Relaxed structures from a DFT study of an O vacancy holding one H in amorphous In-Zn oxide (In:Zn = 1:2)

They can include metastable forms and reference structures, such as a clean host or a free molecule. Learned potentials proposed many of the starting structures, and made any amorphous part.

A periodic cell (In24O84Zn48), relaxed in r2SCAN:
156
Lattice="12.443 0 0 0 12.443 0 0 0 12.443" pbc="T T T"
In 1.571 10.912 0.043
O 8.861 5.966 0.061
O 1.567 6.539 0.125
O 11.609 11.41 0.118
O 8.952 9.604 0.249
O 3.735 10.768 0.289
Zn 7.838 1.778 0.506
In 3.783 6.071 0.507
In 11.058 9.443 0.72
In 4.273 0.385 0.784
O 4.254 8.127 0.982
O 2.014 0.287 1.128
Zn 0.732 1.729 1.074
O 8.645 0.064 1.198
O 11.198 1.886 1.246
O 4.777 2.383 1.222
Zn 6.206 7.614 1.273
O 5.829 5.665 1.484
O 11.322 7.469 1.472
O 0.765 9.622 1.543
O 6.507 10.485 1.493
O 0.792 3.759 1.674
Zn 3.174 3.3 1.805
In 7.933 5.095 1.865
In 1.064 7.54 1.888
In 10.573 12.409 2.025
O 7.621 2.967 2.067
In 4.461 9.934 2.115
O 7.835 7.648 2.347
In 8.307 9.677 2.307
Zn 11.371 3.473 2.396
O 3.288 5.237 2.46
O 10.352 10.236 2.65
O 9.904 4.809 2.703
O 4.495 11.981 2.768
Zn 5.774 2.491 2.875
Zn 6.554 11.919 2.909
Zn 10.697 6.553 3.039
Zn 1.975 0.338 3.134
Zn 1.515 4.764 3.218
O 12.413 12.417 3.234
O 2.563 2.155 3.271
Zn 0.602 10.509 3.309
O 0.17 6.171 3.361
In 5.113 5.479 3.538
O 2.307 7.906 3.548
Zn 8.376 1.868 3.575
O 5.13 8.952 3.768
O 9.803 0.607 3.983
O 6.586 1.072 3.957
O 7.238 5.375 3.955
O 7.686 10.694 4.022
O 11.456 3.129 4.346
Zn 8.018 7.137 4.279
O 2.276 11.136 4.318
O 5.027 3.544 4.409
Zn 9.645 4.156 4.548
Zn 10.495 9.453 4.536
O 9.996 7.512 4.554
O 12.401 9.33 4.69
Zn 3.979 11.958 4.713
In 0.748 7.42 4.929
In 11.742 1.047 5
O 1.9 4.708 5.134
In 3.711 8.246 5.083
Zn 6.331 9.744 5.14
In 3.014 2.801 5.187
O 8.339 2.943 5.227
Zn 8.777 11.813 5.174
O 4.668 6.341 5.428
Zn 6.662 3.91 5.628
O 7.384 8.189 5.732
O 5.439 11.388 5.79
Zn 6.169 0.857 5.932
O 0.98 2.083 5.949
In 12.397 4.167 5.969
Zn 1.379 10.251 6.002
O 3.692 1.003 6.101
O 9.808 10.404 6.083
O 10.266 4.873 6.222
O 0.208 11.778 6.318
Zn 10.498 6.799 6.355
O 1.977 8.407 6.382
Zn 3.369 5.362 6.476
O 0.031 6.323 6.563
O 7.863 0.202 6.694
Zn 8.818 1.848 6.745
O 4.834 8.79 6.739
Zn 6.274 6.975 6.762
O 10.657 0.989 6.872
Zn 8.476 9.258 6.985
In 1.808 0.453 7.069
O 6.117 2.582 7.14
O 7.2 5.193 7.121
O 3.226 3.6 7.227
Zn 10.973 11.438 7.262
Zn 9.051 4.53 7.694
O 9.652 7.83 7.709
In 4.843 10.7 7.708
O 2.608 11.024 7.664
Zn 1.377 7.198 7.829
O 7.086 10.177 8.026
O 12.224 3.678 8.067
O 3.129 6.379 8.132
In 4.381 1.982 8.167
Zn 11.041 2.167 8.356
Zn 4.33 7.849 8.426
O 9.038 2.734 8.478
Zn 1.691 3.377 8.473
Zn 7.544 11.994 8.496
Zn 6.422 4.026 8.592
O 5.396 0.128 8.667
O 2.311 1.559 8.781
O 6.282 7.418 8.79
Zn 8.251 6.724 8.946
O 11.121 10.55 9.007
O 9.819 5.443 9.335
O 0.114 7.307 9.276
In 11.891 5.271 9.447
In 10.674 8.539 9.437
O 4.096 9.507 9.402
Zn 2.26 10.394 9.484
O 4.722 3.568 9.688
Zn 3.442 5.191 9.727
Zn 6.966 9.193 9.696
O 1.524 4.723 9.919
O 7.234 5.07 10.017
O 10.964 1.362 10.129
Zn 8.892 1.612 10.104
O 8.689 8.281 10.122
O 8.372 12.236 10.22
O 1.197 11.792 10.534
In 11.501 11.874 10.533
Zn 6.022 6.397 10.586
Zn 5.426 12.38 10.578
Zn 1.948 1.172 10.676
O 4.129 6.59 10.918
O 6.097 10.5 10.912
Zn 8.847 4.623 10.979
Zn 0.896 7.759 11.093
O 2.052 9.269 11.128
O 3.827 1.029 11.216
O 11.381 8.202 11.424
Zn 4.471 2.866 11.533
O 11.524 4.77 11.538
In 4.444 9.092 11.46
O 0.717 2.325 11.633
O 9.005 2.801 11.661
Zn 11.048 2.553 11.786
O 6.415 7.899 11.779
In 1.137 4.386 12.039
Zn 8.377 7.846 11.984
In 7.643 11.315 12.135
O 6.326 0.612 12.237
O 3.205 4.11 12.341
Zn 10.813 6.382 12.39

A periodic cell (HIn24O83Zn48, charge +1), relaxed in r2SCAN:
156
Lattice="12.443 0 0 0 12.443 0 0 0 12.443" pbc="T T T"
In 1.552 10.925 0.01
O 8.867 5.945 0.089
O 1.534 6.514 0.103
O 11.472 11.432 0.14
O 8.912 9.592 0.224
O 3.717 10.785 0.23
Zn 7.762 1.8 0.448
In 3.746 6.091 0.477
In 11.039 9.416 0.643
In 4.185 0.379 0.8
O 4.162 8.153 0.937
Zn 0.698 1.736 1.045
O 1.936 0.284 1.097
O 11.146 1.892 1.205
O 4.753 2.354 1.201
O 8.514 0.041 1.276
Zn 6.135 7.647 1.288
O 5.792 5.69 1.474
O 11.326 7.472 1.469
O 0.726 9.636 1.502
O 6.493 10.496 1.52
O 0.731 3.755 1.641
Zn 3.171 3.314 1.786
In 7.905 5.128 1.871
In 1.1 7.561 1.854
O 7.601 2.994 2.027
In 10.517 12.437 1.968
In 4.448 9.938 2.075
Zn 11.313 3.499 2.326
O 7.81 7.62 2.338
In 8.351 9.613 2.277
O 3.227 5.274 2.438
O 10.437 10.227 2.636
O 9.88 4.815 2.723
Zn 6.985 12.016 2.657
Zn 5.759 2.537 2.84
O 3.998 11.872 2.805
Zn 10.728 6.541 3.027
Zn 2.004 0.294 3.125
O 2.52 2.181 3.228
Zn 1.473 4.697 3.204
Zn 0.195 10.497 3.179
O 12.401 12.421 3.208
O 0.218 6.203 3.333
In 5.054 5.509 3.501
O 2.308 8.078 3.531
Zn 8.34 1.938 3.576
O 5.182 8.871 3.682
O 6.556 1.011 3.788
O 9.812 0.702 3.943
O 7.187 5.413 3.97
O 7.904 10.74 3.981
O 11.515 3.2 4.322
Zn 8.008 7.133 4.296
O 5.043 3.575 4.37
O 9.989 7.505 4.526
Zn 9.656 4.142 4.561
Zn 10.408 9.425 4.569
O 12.367 9.387 4.724
Zn 3.941 11.856 4.757
In 11.772 1.168 4.877
In 0.787 7.447 4.886
Zn 6.462 9.752 4.907
O 2.036 11.61 4.971
In 3.07 2.766 5.142
O 1.894 4.673 5.121
In 3.778 8.241 5.072
O 8.256 3.015 5.196
Zn 8.957 11.904 5.26
O 4.656 6.322 5.415
Zn 6.664 4.151 5.605
Zn 6.09 0.634 5.673
O 7.424 8.265 5.71
O 5.45 11.195 5.681
O 1.118 1.888 5.875
O 4.086 1.098 6.024
In 12.414 4.241 5.964
Zn 1.256 10.117 6.002
O 9.919 10.43 6.144
O 10.292 4.881 6.206
Zn 10.483 6.811 6.337
O 2.03 8.364 6.368
Zn 3.365 5.343 6.472
O 0.018 6.377 6.505
O 7.789 0.237 6.63
O 11.16 0.585 6.8
Zn 6.244 7.155 6.811
O 4.839 8.724 6.78
In 1.963 0.281 6.945
Zn 8.098 2.089 6.902
Zn 8.526 9.298 6.994
O 3.255 3.565 7.181
O 7.32 5.415 7.206
O 6.257 2.868 7.258
Zn 11.26 11.173 7.41
H 3.303 11.438 7.5
Zn 9.138 4.506 7.704
O 9.627 7.811 7.69
In 5.027 10.666 7.714
O 0.849 10.99 7.691
Zn 1.336 7.172 7.816
O 12.24 3.571 7.977
In 4.491 2.004 8.093
Zn 11.073 1.953 8.144
O 3.077 6.353 8.121
O 7.146 10.194 8.062
O 9.18 2.649 8.365
Zn 1.71 3.245 8.408
Zn 4.179 7.891 8.462
Zn 7.591 12.032 8.514
O 5.562 0.196 8.658
O 2.415 1.449 8.678
Zn 6.374 4.219 8.662
Zn 8.168 6.662 8.856
O 6.135 7.489 8.854
O 10.879 10.442 9.173
O 9.832 5.397 9.343
O 0.082 7.208 9.271
O 3.81 9.645 9.282
In 11.895 5.143 9.424
Zn 1.919 10.382 9.357
In 10.615 8.403 9.462
O 4.684 3.6 9.681
Zn 3.397 5.183 9.709
Zn 6.969 9.155 9.725
O 1.509 4.607 9.872
O 10.985 1.369 10.045
Zn 8.95 1.617 10.056
O 7.214 5.154 10.089
O 8.624 8.152 10.113
O 8.427 12.23 10.253
O 1.089 11.795 10.547
In 11.38 11.868 10.545
Zn 1.913 1.147 10.577
Zn 5.965 6.469 10.623
Zn 5.338 12.395 10.558
O 5.998 10.486 10.828
O 4.049 6.65 10.883
Zn 8.844 4.632 10.995
Zn 0.864 7.705 11.066
O 1.952 9.261 11.107
O 3.777 1.021 11.211
O 11.345 8.114 11.423
In 4.287 9.118 11.367
Zn 4.417 2.855 11.492
O 11.51 4.716 11.534
O 0.713 2.302 11.595
O 8.973 2.781 11.622
Zn 11.058 2.556 11.716
O 6.373 7.952 11.818
In 1.132 4.355 12.014
Zn 8.331 7.787 11.987
In 7.572 11.279 12.075
O 6.285 0.569 12.238
O 3.2 4.119 12.336
Zn 10.826 6.339 12.403

A periodic cell (HIn24O83Zn48, charge +1), relaxed in HSE06:
156
Lattice="12.443 0 0 0 12.443 0 0 0 12.443" pbc="T T T"
In 1.579 10.912 0.017
O 8.867 5.942 0.106
O 1.531 6.523 0.118
O 11.456 11.432 0.137
O 8.914 9.602 0.225
O 3.728 10.786 0.228
Zn 7.771 1.798 0.453
In 3.735 6.104 0.485
In 11.035 9.426 0.636
In 4.18 0.384 0.801
O 4.178 8.162 0.927
Zn 0.697 1.727 1.04
O 1.936 0.27 1.1
O 11.15 1.888 1.215
O 4.737 2.35 1.206
O 8.524 0.038 1.276
Zn 6.141 7.636 1.28
O 5.795 5.69 1.486
O 11.323 7.489 1.465
O 0.721 9.641 1.489
O 6.506 10.494 1.518
O 0.744 3.754 1.645
Zn 3.168 3.321 1.789
In 7.904 5.115 1.881
In 1.082 7.573 1.852
In 10.516 -0.001 1.973
O 7.598 2.996 2.029
In 4.474 9.948 2.06
Zn 11.329 3.494 2.343
O 7.809 7.646 2.338
In 8.357 9.623 2.266
O 3.238 5.275 2.437
O 10.437 10.237 2.627
O 9.88 4.814 2.729
Zn 7.006 12.015 2.656
Zn 5.754 2.521 2.841
O 4.015 11.87 2.788
Zn 10.722 6.547 3.018
Zn 2.006 0.3 3.131
O 2.527 2.181 3.236
Zn 1.481 4.724 3.207
Zn 0.176 10.505 3.165
O 12.395 12.43 3.216
O 0.215 6.219 3.329
In 5.058 5.489 3.499
O 2.295 8.066 3.522
Zn 8.33 1.934 3.589
O 5.149 8.902 3.687
O 6.556 1.004 3.79
O 9.816 0.704 3.941
O 7.185 5.42 3.96
O 7.915 10.728 3.974
O 11.515 3.198 4.343
Zn 8.004 7.145 4.284
O 5.039 3.572 4.369
O 9.987 7.513 4.521
Zn 9.656 4.148 4.571
Zn 10.408 9.432 4.57
O 12.367 9.399 4.718
Zn 3.955 11.85 4.743
In 11.774 1.171 4.883
In 0.776 7.47 4.871
Zn 6.456 9.754 4.898
O 2.055 11.603 4.96
In 3.055 2.755 5.146
O 1.873 4.652 5.128
In 3.77 8.225 5.059
O 8.258 3.019 5.2
Zn 8.958 11.905 5.264
O 4.636 6.315 5.389
Zn 6.662 4.144 5.607
Zn 6.086 0.629 5.68
O 7.42 8.268 5.708
O 5.45 11.193 5.691
O 1.126 1.853 5.872
O 4.078 1.097 6.025
In 12.397 4.268 5.962
Zn 1.272 10.121 5.993
O 9.918 10.43 6.149
O 10.293 4.896 6.209
Zn 10.477 6.825 6.333
O 2.028 8.359 6.347
Zn 3.352 5.34 6.465
O 0.015 6.396 6.477
O 7.786 0.24 6.632
O 11.156 0.591 6.792
Zn 6.25 7.161 6.813
O 4.824 8.712 6.769
In 1.983 0.273 6.935
Zn 8.093 2.089 6.907
Zn 8.525 9.293 6.996
O 3.256 3.557 7.169
O 7.32 5.407 7.213
O 6.252 2.856 7.265
Zn 11.261 11.183 7.416
H 3.295 11.408 7.492
Zn 9.15 4.503 7.712
O 9.636 7.817 7.704
In 5.022 10.648 7.705
O 0.858 10.998 7.68
Zn 1.323 7.167 7.8
O 12.239 3.589 7.964
In 4.485 2.002 8.087
Zn 11.075 1.955 8.145
O 3.065 6.351 8.117
O 7.131 10.183 8.063
O 9.185 2.643 8.362
Zn 1.707 3.241 8.389
Zn 4.181 7.883 8.456
Zn 7.552 12.025 8.51
O 5.528 0.186 8.657
O 2.415 1.445 8.669
Zn 6.364 4.219 8.662
Zn 8.173 6.652 8.875
O 6.135 7.482 8.851
O 10.901 10.446 9.19
O 0.076 7.201 9.271
O 3.827 9.636 9.287
In 11.901 5.142 9.436
O 9.844 5.386 9.35
Zn 1.94 10.393 9.355
In 10.615 8.413 9.468
O 4.674 3.596 9.672
Zn 3.381 5.187 9.716
Zn 6.968 9.147 9.728
O 1.5 4.593 9.876
O 10.991 1.343 10.048
Zn 8.962 1.608 10.058
O 7.214 5.15 10.091
O 8.634 8.152 10.116
O 8.366 12.248 10.254
Zn 1.924 1.145 10.576
Zn 5.965 6.471 10.623
O 1.109 11.788 10.567
In 11.422 11.861 10.553
Zn 5.346 12.391 10.565
O 6.003 10.479 10.843
O 4.051 6.639 10.896
Zn 8.838 4.63 11.004
Zn 0.865 7.714 11.067
O 1.965 9.264 11.108
O 3.783 1.025 11.221
O 11.346 8.127 11.421
In 4.298 9.125 11.369
Zn 4.402 2.863 11.491
O 11.528 4.726 11.537
O 0.718 2.304 11.598
O 8.983 2.776 11.62
Zn 11.063 2.545 11.721
O 6.38 7.948 11.813
In 1.134 4.351 12.02
Zn 8.333 7.794 11.989
In 7.567 11.286 12.079
O 6.278 0.561 12.262
O 3.195 4.138 12.335
Zn 10.825 6.346 12.401

A periodic cell (In24O84Zn48), relaxed in HSE06:
156
Lattice="12.443 0 0 0 12.443 0 0 0 12.443" pbc="T T T"
In 1.583 10.904 0.049
O 8.86 5.967 0.08
O 1.566 6.546 0.141
O 11.618 11.396 0.105
O 8.954 9.617 0.245
O 3.738 10.767 0.29
Zn 7.851 1.775 0.508
In 3.776 6.079 0.516
In 11.053 9.452 0.716
In 4.271 0.384 0.785
O 4.265 8.133 0.971
O 2.012 0.279 1.128
Zn 0.732 1.727 1.061
O 8.674 0.062 1.169
O 4.76 2.375 1.229
O 11.203 1.879 1.253
Zn 6.212 7.599 1.265
O 5.833 5.663 1.494
O 11.323 7.489 1.469
O 0.764 9.628 1.54
O 6.515 10.493 1.49
O 0.804 3.758 1.674
Zn 3.171 3.307 1.811
In 7.934 5.084 1.876
In 1.055 7.556 1.886
In 10.571 12.414 2.036
O 7.62 2.969 2.065
In 4.485 9.937 2.096
O 7.833 7.682 2.343
In 8.308 9.695 2.293
Zn 11.385 3.467 2.408
O 3.302 5.242 2.462
O 10.345 10.246 2.639
O 9.905 4.806 2.708
O 4.493 11.972 2.757
Zn 5.769 2.488 2.874
Zn 6.538 11.909 2.928
Zn 10.701 6.553 3.03
Zn 1.962 0.351 3.132
Zn 1.526 4.789 3.219
O 12.4 12.427 3.244
O 2.566 2.16 3.283
Zn 0.603 10.518 3.308
O 0.177 6.19 3.35
In 5.122 5.465 3.54
O 2.298 7.905 3.545
Zn 8.361 1.866 3.588
O 5.094 8.981 3.772
O 7.239 5.391 3.939
O 9.802 0.61 3.982
O 6.577 1.071 3.958
O 7.685 10.686 4.015
Zn 8.019 7.154 4.263
O 2.263 11.161 4.32
O 11.463 3.127 4.359
O 5.028 3.548 4.411
O 9.998 7.511 4.548
Zn 10.495 9.452 4.529
Zn 9.654 4.158 4.559
O 12.4 9.336 4.684
Zn 3.979 11.947 4.709
In 0.743 7.438 4.915
In 11.744 1.049 5.009
O 1.891 4.689 5.138
In 3.706 8.232 5.077
Zn 6.319 9.74 5.135
In 3.003 2.796 5.191
O 8.341 2.948 5.229
Zn 8.776 11.806 5.17
O 4.659 6.337 5.413
Zn 6.659 3.895 5.644
O 7.379 8.189 5.728
O 5.429 11.383 5.796
Zn 6.161 0.85 5.937
O 0.977 2.072 5.956
In 12.397 4.169 5.971
Zn 1.385 10.256 5.997
O 3.689 1.007 6.095
O 9.807 10.401 6.08
O 10.278 4.875 6.229
O 0.221 11.78 6.34
Zn 10.502 6.801 6.352
O 1.974 8.405 6.366
Zn 3.361 5.36 6.474
O 0.038 6.33 6.531
O 7.859 0.202 6.685
Zn 8.828 1.835 6.739
O 4.815 8.787 6.733
Zn 6.28 6.972 6.757
O 10.666 0.981 6.864
Zn 8.479 9.248 6.984
In 1.824 0.449 7.062
O 7.204 5.186 7.129
O 6.106 2.574 7.153
O 3.226 3.593 7.22
Zn 10.982 11.424 7.26
Zn 9.063 4.522 7.698
O 9.663 7.828 7.718
In 4.835 10.691 7.704
O 2.619 11.027 7.666
Zn 1.364 7.192 7.812
O 7.077 10.168 8.022
O 12.223 3.687 8.064
O 3.12 6.381 8.129
In 4.374 1.983 8.165
Zn 11.047 2.159 8.353
Zn 4.329 7.85 8.422
O 9.058 2.723 8.467
Zn 1.688 3.37 8.465
Zn 7.508 11.991 8.481
Zn 6.41 4.033 8.599
O 5.368 0.121 8.667
O 2.313 1.553 8.771
O 6.277 7.41 8.784
Zn 8.254 6.715 8.96
O 11.117 10.543 9.023
O 9.83 5.435 9.339
O 0.106 7.294 9.275
In 10.671 8.536 9.442
O 4.104 9.504 9.412
In 11.895 5.264 9.459
Zn 2.278 10.402 9.492
O 4.714 3.562 9.683
Zn 3.428 5.197 9.734
Zn 6.966 9.19 9.692
O 1.518 4.708 9.924
O 7.237 5.074 10.022
O 10.974 1.328 10.124
Zn 8.905 1.608 10.098
O 8.694 8.276 10.121
O 8.299 12.264 10.216
O 1.214 11.789 10.548
In 11.537 11.859 10.533
Zn 6.021 6.405 10.585
Zn 5.439 12.384 10.583
Zn 1.958 1.171 10.672
O 4.132 6.573 10.933
O 6.101 10.496 10.923
Zn 8.847 4.627 10.989
Zn 0.893 7.766 11.095
O 2.052 9.274 11.134
O 3.831 1.031 11.227
O 11.378 8.21 11.421
Zn 4.456 2.871 11.538
O 11.544 4.788 11.54
In 4.457 9.103 11.464
O 0.719 2.331 11.628
O 9.018 2.797 11.653
Zn 11.052 2.527 11.787
O 6.418 7.903 11.775
In 1.139 4.386 12.044
Zn 8.376 7.857 11.985
In 7.639 11.326 12.134
O 6.318 0.606 12.261
O 3.2 4.124 12.346
Zn 10.814 6.39 12.392

A periodic cell (HIn24O83Zn48, charge -1), relaxed in r2SCAN:
156
Lattice="12.443 0 0 0 12.443 0 0 0 12.443" pbc="T T T"
In 1.617 10.896 0.049
O 8.884 5.945 0.089
O 1.542 6.471 0.149
O 8.958 9.587 0.22
O 11.546 11.448 0.152
O 3.765 10.788 0.281
Zn 7.789 1.778 0.521
In 3.767 6.079 0.523
In 11.065 9.448 0.711
In 4.276 0.404 0.801
O 4.245 8.132 0.975
O 2.02 0.269 1.148
Zn 0.699 1.676 1.065
O 4.827 2.388 1.227
O 8.519 0.035 1.317
O 11.159 1.872 1.256
Zn 6.196 7.626 1.286
O 6.538 10.389 1.442
O 5.824 5.677 1.515
O 11.321 7.463 1.486
O 0.751 9.608 1.497
O 0.776 3.699 1.683
Zn 3.222 3.296 1.814
In 7.939 5.116 1.903
In 1.066 7.531 1.883
O 7.642 2.989 2.079
In 4.505 9.943 2.097
In 10.52 12.415 2.056
In 8.334 9.62 2.286
Zn 11.376 3.438 2.432
O 7.856 7.597 2.353
O 3.284 5.222 2.475
O 10.362 10.239 2.637
O 9.924 4.792 2.743
O 4.632 11.977 2.738
Zn 6.732 11.985 2.748
Zn 5.795 2.507 2.905
Zn 10.718 6.545 3.059
Zn 1.947 0.394 3.154
Zn 1.514 4.711 3.213
Zn 0.563 10.541 3.205
O 12.402 12.433 3.235
O 2.604 2.177 3.282
O 0.188 6.142 3.359
O 2.363 7.869 3.501
Zn 8.4 1.916 3.608
In 5.099 5.492 3.565
O 5.196 8.888 3.712
O 6.639 1.072 3.935
O 9.826 0.645 4.014
O 7.229 5.382 4.004
O 7.745 10.721 3.958
O 2.307 11.135 4.182
Zn 8.03 7.123 4.317
O 11.536 3.111 4.403
O 5.061 3.563 4.428
O 12.408 9.277 4.55
Zn 10.498 9.454 4.528
Zn 9.713 4.143 4.585
O 9.995 7.514 4.557
Zn 4.02 11.954 4.638
In 0.831 7.39 4.903
Zn 6.4 9.76 5.027
In 11.818 1.021 5.071
O 1.896 4.703 5.147
In 3.77 8.274 5.056
In 3.056 2.798 5.218
Zn 8.782 11.842 5.176
O 8.366 2.987 5.268
O 4.644 6.342 5.461
Zn 6.701 3.991 5.67
O 7.388 8.227 5.729
O 5.433 11.285 5.741
Zn 1.284 10.256 5.781
Zn 6.096 0.844 5.863
O 4.012 1.074 6.014
O 1.154 1.903 5.979
In 12.431 4.226 5.997
O 9.806 10.411 6.064
O 10.335 4.905 6.237
O 2.037 8.528 6.258
O 0.194 11.715 6.335
Zn 10.552 6.841 6.356
Zn 3.297 5.425 6.534
O 0.079 6.431 6.586
O 7.784 0.217 6.669
Zn 8.792 1.832 6.759
Zn 6.235 7.065 6.796
O 4.843 8.754 6.78
O 10.638 0.941 6.878
Zn 8.502 9.26 6.988
In 2.051 0.211 7.07
O 6.193 2.736 7.226
O 3.242 3.633 7.244
O 7.308 5.338 7.188
Zn 10.982 11.392 7.301
Zn 9.115 4.507 7.694
O 9.662 7.829 7.708
In 5.002 10.681 7.713
Zn 1.315 7.553 7.894
O 12.246 3.619 8.035
O 7.139 10.184 8.069
In 4.449 2.039 8.171
O 2.993 6.479 8.154
Zn 11.062 2.105 8.352
H 1.041 9.323 8.44
O 9.076 2.714 8.48
Zn 1.7 3.273 8.457
Zn 4.248 7.899 8.467
Zn 7.568 12.034 8.511
Zn 6.462 4.088 8.631
O 5.465 0.157 8.665
O 2.406 1.501 8.766
O 6.19 7.455 8.841
Zn 8.222 6.665 8.892
O 10.934 10.549 9.06
O 3.924 9.655 9.322
O 9.833 5.393 9.355
O 0.046 7.181 9.357
In 11.904 5.178 9.464
In 10.675 8.49 9.457
Zn 1.976 10.088 9.502
O 4.708 3.63 9.708
Zn 3.381 5.228 9.7
Zn 6.996 9.149 9.725
O 1.522 4.613 9.935
O 10.964 1.356 10.146
Zn 8.894 1.611 10.112
O 7.235 5.105 10.061
O 8.682 8.188 10.114
O 8.384 12.228 10.252
O 1.172 11.687 10.527
Zn 1.948 1.093 10.629
Zn 5.986 6.406 10.605
In 11.459 11.852 10.556
Zn 5.373 12.361 10.575
O 4.088 6.616 10.919
O 6.05 10.47 10.865
Zn 8.855 4.617 10.998
Zn 0.881 7.687 11.116
O 3.819 1.028 11.235
O 2.103 9.15 11.282
O 11.385 8.209 11.449
In 4.391 9.093 11.431
Zn 4.447 2.878 11.509
O 0.727 2.249 11.629
O 11.52 4.707 11.574
O 8.972 2.781 11.676
Zn 11.032 2.547 11.8
O 6.416 7.897 11.793
Zn 8.377 7.804 11.985
In 1.144 4.314 12.052
In 7.613 11.277 12.119
O 6.319 0.573 12.234
O 3.213 4.103 12.373
Zn 10.838 6.353 12.411

A periodic cell (HIn24O83Zn48, charge -1), relaxed in HSE06:
156
Lattice="12.443 0 0 0 12.443 0 0 0 12.443" pbc="T T T"
O 8.885 5.947 0.108
In 1.635 10.889 0.054
O 11.545 11.439 0.138
O 1.537 6.478 0.161
O 8.96 9.601 0.213
O 3.768 10.787 0.287
Zn 7.807 1.774 0.52
In 3.757 6.087 0.533
In 11.062 9.457 0.704
In 4.276 0.404 0.808
O 4.25 8.136 0.969
O 2.019 0.26 1.149
Zn 0.702 1.675 1.058
O 4.812 2.382 1.236
O 8.546 0.032 1.296
O 11.167 1.869 1.27
Zn 6.196 7.612 1.286
O 6.546 10.4 1.435
O 5.829 5.673 1.526
O 11.326 7.478 1.485
O 0.748 9.614 1.486
O 0.789 3.703 1.69
Zn 3.221 3.305 1.822
In 7.945 5.106 1.912
In 1.053 7.542 1.877
O 7.648 2.993 2.072
In 4.527 9.947 2.082
In 10.524 12.421 2.07
O 7.856 7.632 2.345
In 8.337 9.64 2.266
Zn 11.401 3.423 2.467
O 3.299 5.23 2.481
O 10.356 10.25 2.621
O 4.628 11.969 2.729
Zn 6.729 11.976 2.745
O 9.931 4.784 2.753
Zn 5.798 2.505 2.904
Zn 10.72 6.543 3.05
O 12.397 -0.001 3.245
Zn 1.94 0.407 3.158
Zn 1.529 4.733 3.225
Zn 0.575 10.551 3.196
O 2.609 2.184 3.29
O 0.192 6.154 3.361
O 2.342 7.877 3.489
Zn 8.398 1.912 3.613
In 5.115 5.474 3.566
O 5.162 8.902 3.708
O 6.647 1.066 3.914
O 7.749 10.71 3.947
O 9.834 0.649 4.014
O 7.24 5.396 3.983
O 2.303 11.15 4.178
Zn 8.029 7.144 4.296
O 11.552 3.107 4.447
O 5.072 3.565 4.43
O 9.995 7.526 4.542
O 12.4 9.299 4.537
Zn 10.492 9.468 4.517
Zn 9.707 4.144 4.596
Zn 4.019 11.946 4.641
In 0.809 7.43 4.883
In 3.759 8.257 5.045
Zn 6.39 9.751 5.013
In 11.857 1.003 5.104
In 3.037 2.765 5.232
O 1.871 4.67 5.165
Zn 8.785 11.839 5.165
O 8.363 2.986 5.27
O 4.63 6.337 5.438
Zn 6.693 3.968 5.698
O 7.382 8.226 5.724
O 5.431 11.27 5.735
Zn 6.1 0.818 5.841
Zn 1.294 10.26 5.776
O 4.072 1.093 5.998
O 1.222 1.789 5.977
In 12.394 4.302 5.992
O 9.794 10.407 6.065
O 10.316 4.936 6.236
O 2.032 8.514 6.236
Zn 10.524 6.871 6.351
O 0.193 11.695 6.36
Zn 3.287 5.416 6.522
O 0.06 6.465 6.552
O 7.784 0.223 6.657
Zn 8.81 1.821 6.755
Zn 6.235 7.071 6.792
O 4.817 8.749 6.768
O 10.652 0.937 6.875
Zn 8.482 9.267 6.992
In 2.104 0.134 7.108
O 3.249 3.624 7.23
O 7.307 5.343 7.201
O 6.2 2.748 7.269
Zn 10.984 11.371 7.302
Zn 9.112 4.507 7.703
O 9.656 7.845 7.722
In 4.936 10.687 7.69
Zn 1.307 7.54 7.884
O 12.251 3.639 8.005
O 2.988 6.469 8.149
O 7.094 10.181 8.054
In 4.449 2.038 8.155
Zn 11.077 2.105 8.345
Zn 1.7 3.263 8.428
O 9.107 2.71 8.468
Zn 4.246 7.892 8.459
H 1.045 9.303 8.454
Zn 7.504 12.031 8.493
O 5.434 0.149 8.667
Zn 6.44 4.107 8.653
O 2.415 1.506 8.765
O 6.184 7.447 8.837
Zn 8.217 6.664 8.907
O 10.946 10.544 9.083
O 3.948 9.631 9.341
O 9.844 5.388 9.361
O 0.03 7.172 9.358
In 11.907 5.172 9.473
In 10.666 8.491 9.466
Zn 2.007 10.099 9.496
O 4.692 3.625 9.709
Zn 3.362 5.227 9.71
Zn 6.979 9.155 9.71
O 1.508 4.595 9.935
O 10.982 1.33 10.139
Zn 8.916 1.604 10.1
O 7.238 5.113 10.077
O 8.676 8.195 10.114
O 8.314 12.254 10.238
O 1.191 11.688 10.546
Zn 1.964 1.098 10.626
Zn 5.982 6.418 10.611
In 11.502 11.843 10.556
Zn 5.383 12.361 10.582
O 4.085 6.595 10.937
O 6.054 10.467 10.884
Zn 8.857 4.62 11.009
Zn 0.879 7.701 11.114
O 3.825 1.027 11.254
O 2.11 9.156 11.285
O 11.378 8.212 11.45
In 4.398 9.099 11.44
Zn 4.427 2.882 11.511
O 0.731 2.256 11.632
O 11.535 4.717 11.575
O 8.989 2.775 11.665
Zn 11.039 2.529 11.804
O 6.412 7.9 11.799
Zn 8.37 7.816 11.984
In 1.143 4.315 12.058
In 7.614 11.289 12.113
O 6.316 0.569 12.258
O 3.204 4.117 12.38
Zn 10.838 6.361 12.41
